Relaxed point defects in HfIn6Lu21N28 (R-3)

Each is one defect in a periodic cell, named by the atoms that it adds and removes. Nearby atoms may have rearranged, and its site needn't be the most stable one. Unless it was free, the lattice is the bulk crystal's, which may come from another functional.

One interstitial H atom (HHfIn6Lu21N28), relaxed in r2SCAN with the lattice free:
57
Lattice="4.4291 7.6715 0 0 -15.3429 0 0 -25.5715 -10.8395" pbc="T T T"
N 0 -35.799 -9.496
N 1.9 -30.307 -9.51
N 1.219 -26.978 -9.533
N 3.806 -24.847 -9.51
N 0.61 -23.811 -9.533
N 3.153 -21.556 -9.51
N 2.601 -18.25 -9.533
Lu 0 -30.684 -8.17
Lu 2.527 -28.49 -8.164
Lu 1.897 -25.206 -8.157
Lu 1.266 -21.921 -8.164
Lu 3.796 -19.723 -8.157
Lu 0.637 -18.627 -8.164
Lu 3.166 -16.438 -8.157
N 0 -25.57 -6.935
N 0.628 -28.844 -6.807
N 2.521 -23.389 -6.807
N 1.894 -20.09 -6.802
N 1.28 -16.806 -6.807
N 3.799 -14.607 -6.802
N 3.166 -11.327 -6.802
Lu 0.617 -23.775 -5.41
Lu 3.156 -21.562 -5.417
Lu 0 -20.456 -5.421
Lu 2.567 -18.262 -5.41
Lu 1.893 -14.965 -5.417
Lu 1.246 -11.659 -5.41
Lu 3.809 -9.498 -5.417
H 0 -25.57 -4.723
N 0 -15.341 -4.08
N 1.238 -21.933 -4.043
N 0.661 -18.645 -4.043
N 3.065 -16.317 -3.993
N 2.531 -13.118 -4.043
N 2.052 -9.836 -3.993
N 3.742 -4.528 -3.993
Lu 1.273 -16.802 -2.704
Lu 3.784 -14.606 -2.676
Lu 0.628 -13.509 -2.704
Lu 3.174 -11.315 -2.676
Lu 0 -10.227 -2.72
Lu 2.528 -8.042 -2.704
Lu 1.9 -4.761 -2.676
N 1.27 -11.679 -1.354
N 0.623 -8.401 -1.354
N 2.537 -2.93 -1.354
N 1.794 -14.995 -1.297
N 3.832 -9.397 -1.297
N 3.232 -6.29 -1.297
N 0 -5.113 -1.334
Hf 0 -15.341 -0.027
In 1.888 -9.861 -0.008
In 1.259 -6.577 0
In 3.802 -4.374 -0.008
In 0.639 -3.29 0
In 3.168 -1.103 -0.008
In 2.532 2.201 0
